Relaxed crystal structures

Ca2Hf3O8 (C2/m), relaxed in r2SCAN0:
{"group": "C2/m", "cell": {"a": 11.264, "b": 6.434, "c": 5.37, "beta": 110.96}, "sites": [["Ca", "4i", 0.2799, 0, 0.8481], ["Hf", "2a", 0, 0, 0], ["Hf", "4h", 0, 0.2636, 0.5], ["O", "4i", 0.1005, 0, 0.4122], ["O", "4i", 0.3964, 0, 0.5656], ["O", "8j", 0.1096, 0.2188, 0.8962]]}

Zn3Ta2O8 (C2/c), relaxed in r2SCAN0:
{"group": "C2/c", "cell": {"a": 8.824, "b": 8.377, "c": 9.468, "beta": 115.98}, "sites": [["Zn", "4e", 0, 0.2385, 0.25], ["Zn", "8f", 0.158, 0.4778, 0.9956], ["Ta", "8f", 0.0808, 0.1424, 0.6269], ["O", "8f", 0.0395, 0.1011, 0.1041], ["O", "8f", 0.0544, 0.3632, 0.5895], ["O", "8f", 0.1494, 0.1345, 0.8545], ["O", "8f", 0.1975, 0.3768, 0.3547]]}

Zn2Ge3O8 (P4332), relaxed in r2SCAN0:
{"group": "P4_332", "cell": {"a": 8.16}, "sites": [["Zn", "8c", 0.003, 0.003, 0.003], ["Ge", "12d", 0.125, 0.3724, 0.8776], ["O", "8c", 0.3874, 0.3874, 0.3874], ["O", "24e", 0.0971, 0.1402, 0.3968]]}

Ba2Sn3O8 (C2/m), relaxed in r2SCAN0:
{"group": "C2/m", "cell": {"a": 12.563, "b": 6.439, "c": 5.434, "beta": 110.02}, "sites": [["Ba", "4i", 0.282, 0, 0.8317], ["Sn", "2a", 0, 0, 0], ["Sn", "4h", 0, 0.2592, 0.5], ["O", "4i", 0.0904, 0, 0.403], ["O", "4i", 0.3975, 0, 0.5225], ["O", "8j", 0.0922, 0.2164, 0.8846]]}

Mg3V2O8 (Cmce), relaxed in r2SCAN0:
{"group": "Cmce", "cell": {"a": 5.99, "b": 11.363, "c": 8.234}, "sites": [["Mg", "4a", 0, 0, 0], ["Mg", "8e", 0.25, 0.1353, 0.25], ["V", "8f", 0, 0.1207, 0.6198], ["O", "8f", 0, 0.0017, 0.2461], ["O", "8f", 0, 0.2481, 0.7255], ["O", "16g", 0.2273, 0.1176, 0.5016]]}

Zn3V2O8 (Cmce), relaxed in r2SCAN0:
{"group": "Cmce", "cell": {"a": 6.033, "b": 11.464, "c": 8.207}, "sites": [["Zn", "4a", 0, 0, 0], ["Zn", "8e", 0.25, 0.1362, 0.25], ["V", "8f", 0, 0.1221, 0.6203], ["O", "8f", 0, 0.0009, 0.7543], ["O", "8f", 0, 0.2508, 0.2266], ["O", "16g", 0.226, 0.1182, 0.5023]]}

Ca3V2O8 (Cmce), relaxed in r2SCAN0:
{"group": "Cmce", "cell": {"a": 6.705, "b": 12.039, "c": 8.86}, "sites": [["Ca", "4a", 0, 0, 0], ["Ca", "8e", 0.25, 0.1483, 0.25], ["V", "8f", 0, 0.1119, 0.6197], ["O", "8f", 0, 1.0032, 0.2579], ["O", "8f", 0, 0.2303, 0.7225], ["O", "16g", 0.2065, 0.115, 0.512]]}
